Relaxed structures from a DFT study of a single Cu adatom on Ta(110) with Zr in a quarter of its top layer

They can include metastable forms and reference structures, such as a clean host or a free molecule. Learned potentials proposed many of the starting structures, and made any amorphous part.

A clean slab (Ta60Zr4, net moment 2.1 μB), relaxed in r2SCAN+rVV10 with the first 32 atoms held:
64
Lattice="11.4114 0 0 -3.8038 10.7588 0 0 0 22.5" pbc="T T F"
Ta 0 0 2
Ta 2.853 0 2
Ta 5.706 0 2
Ta 8.559 0 2
Ta -0.951 2.69 2
Ta 1.902 2.69 2
Ta 4.755 2.69 2
Ta 7.608 2.69 2
Ta -1.902 5.38 2
Ta 0.951 5.379 2
Ta 3.804 5.38 2
Ta 6.657 5.379 2
Ta -2.853 8.069 2
Ta 0 8.069 2
Ta 2.853 8.069 2
Ta 5.706 8.069 2
Ta 0.951 1.345 4.329
Ta 3.804 1.345 4.329
Ta 6.657 1.345 4.329
Ta 9.51 1.345 4.329
Ta 0 4.035 4.329
Ta 2.853 4.035 4.329
Ta 5.706 4.035 4.329
Ta 8.559 4.035 4.329
Ta -0.951 6.724 4.329
Ta 1.902 6.724 4.329
Ta 4.755 6.724 4.329
Ta 7.608 6.724 4.329
Ta -1.902 9.414 4.329
Ta 0.951 9.414 4.329
Ta 3.804 9.414 4.329
Ta 6.657 9.414 4.329
Ta 2.844 0.006 6.629
Ta 8.55 0.006 6.629
Ta -0.942 2.683 6.629
Ta 4.764 2.683 6.629
Ta 0.942 5.386 6.629
Ta 6.648 5.386 6.629
Ta -2.844 8.063 6.629
Ta 2.862 8.063 6.629
Ta 1.913 2.705 6.658
Ta 7.618 2.705 6.658
Ta 3.793 5.364 6.658
Ta 9.499 5.364 6.658
Ta 0.011 8.084 6.658
Ta 5.716 8.084 6.658
Ta 1.891 10.744 6.658
Ta 7.597 10.744 6.658
Ta 3.804 1.345 8.84
Ta 9.51 1.345 8.84
Ta 0 4.035 8.84
Ta 5.706 4.035 8.84
Ta 1.902 6.724 8.84
Ta 7.608 6.724 8.84
Ta -1.902 9.414 8.84
Ta 3.804 9.414 8.84
Ta 2.853 4.035 8.87
Ta 8.559 4.035 8.87
Ta 0.951 9.414 8.87
Ta 6.657 9.414 8.87
Zr 0.951 1.345 9.167
Zr 6.657 1.345 9.167
Zr -0.951 6.724 9.167
Zr 4.755 6.724 9.167

A clean slab (Ta60Zr4), relaxed in PBEsol with the first 32 atoms held:
64
Lattice="11.3674 0 0 -3.7891 10.7173 0 0 0 22.4132" pbc="T T F"
Ta 0 0 1.992
Ta 2.842 0 1.992
Ta 5.684 0 1.992
Ta 8.526 0 1.992
Ta -0.947 2.679 1.992
Ta 1.895 2.679 1.992
Ta 4.736 2.679 1.992
Ta 7.578 2.679 1.992
Ta -1.895 5.359 1.992
Ta 0.947 5.359 1.992
Ta 3.789 5.359 1.992
Ta 6.631 5.359 1.992
Ta -2.842 8.038 1.992
Ta 0 8.038 1.992
Ta 2.842 8.038 1.992
Ta 5.684 8.038 1.992
Ta 0.947 1.34 4.313
Ta 3.789 1.34 4.313
Ta 6.631 1.34 4.313
Ta 9.473 1.34 4.313
Ta 0 4.019 4.313
Ta 2.842 4.019 4.313
Ta 5.684 4.019 4.313
Ta 8.525 4.019 4.313
Ta -0.947 6.698 4.313
Ta 1.895 6.698 4.313
Ta 4.736 6.698 4.313
Ta 7.578 6.698 4.313
Ta -1.895 9.378 4.313
Ta 0.947 9.378 4.313
Ta 3.789 9.378 4.313
Ta 6.631 9.378 4.313
Ta 2.834 0.006 6.607
Ta 8.518 0.006 6.607
Ta -0.939 2.674 6.607
Ta 1.903 2.691 6.622
Ta 4.744 2.674 6.607
Ta 7.586 2.691 6.622
Ta 3.781 5.347 6.622
Ta 9.465 5.347 6.622
Ta 0.939 5.364 6.607
Ta 6.623 5.364 6.607
Ta -2.834 8.032 6.607
Ta 0.008 8.049 6.622
Ta 2.85 8.032 6.607
Ta 5.692 8.049 6.622
Ta 1.887 10.706 6.622
Ta 7.57 10.706 6.622
Ta 3.789 1.34 8.813
Ta 9.473 1.34 8.813
Ta 0 4.019 8.813
Ta 2.842 4.019 8.825
Ta 5.684 4.019 8.813
Ta 8.525 4.019 8.825
Ta 1.895 6.698 8.813
Ta 7.578 6.698 8.813
Ta -1.895 9.378 8.813
Ta 0.947 9.378 8.825
Ta 3.789 9.378 8.813
Ta 6.631 9.378 8.825
Zr 0.947 1.34 9.08
Zr 6.631 1.34 9.08
Zr -0.947 6.698 9.08
Zr 4.736 6.698 9.08

A clean slab (Ta60Zr4), relaxed in RPBE with the first 32 atoms held:
64
Lattice="11.5673 0 0 -3.8558 10.9058 0 0 0 22.8073" pbc="T T F"
Ta 0 0 2.027
Ta 2.892 0 2.027
Ta 5.784 0 2.027
Ta 8.675 0 2.027
Ta -0.964 2.727 2.027
Ta 1.928 2.727 2.027
Ta 4.82 2.727 2.027
Ta 7.712 2.727 2.027
Ta -1.928 5.453 2.027
Ta 0.964 5.453 2.027
Ta 3.856 5.453 2.027
Ta 6.748 5.453 2.027
Ta -2.892 8.179 2.027
Ta 0 8.179 2.027
Ta 2.892 8.179 2.027
Ta 5.784 8.179 2.027
Ta 0.964 1.363 4.388
Ta 3.856 1.363 4.388
Ta 6.748 1.363 4.388
Ta 9.639 1.363 4.388
Ta 0 4.09 4.388
Ta 2.892 4.09 4.388
Ta 5.784 4.09 4.388
Ta 8.675 4.09 4.388
Ta -0.964 6.816 4.388
Ta 1.928 6.816 4.388
Ta 4.82 6.816 4.388
Ta 7.712 6.816 4.388
Ta -1.928 9.543 4.388
Ta 0.964 9.543 4.388
Ta 3.856 9.543 4.388
Ta 6.748 9.543 4.388
Ta 2.884 0.006 6.721
Ta 8.667 0.006 6.721
Ta -0.956 2.721 6.721
Ta 1.938 2.74 6.747
Ta 4.828 2.721 6.721
Ta 7.721 2.74 6.747
Ta 3.846 5.439 6.747
Ta 9.63 5.439 6.747
Ta 0.956 5.459 6.721
Ta 6.739 5.459 6.721
Ta -2.884 8.174 6.721
Ta 0.01 8.193 6.747
Ta 2.9 8.174 6.721
Ta 5.793 8.193 6.747
Ta 1.918 10.892 6.747
Ta 7.702 10.892 6.747
Ta 3.856 1.363 8.954
Ta 9.639 1.363 8.954
Ta 0 4.09 8.954
Ta 2.892 4.09 8.981
Ta 5.784 4.09 8.954
Ta 8.675 4.09 8.981
Ta 1.928 6.816 8.954
Ta 7.712 6.816 8.954
Ta -1.928 9.543 8.954
Ta 0.964 9.543 8.981
Ta 3.856 9.543 8.954
Ta 6.748 9.543 8.981
Zr 0.964 1.363 9.267
Zr 6.748 1.363 9.267
Zr -0.964 6.816 9.267
Zr 4.82 6.816 9.267
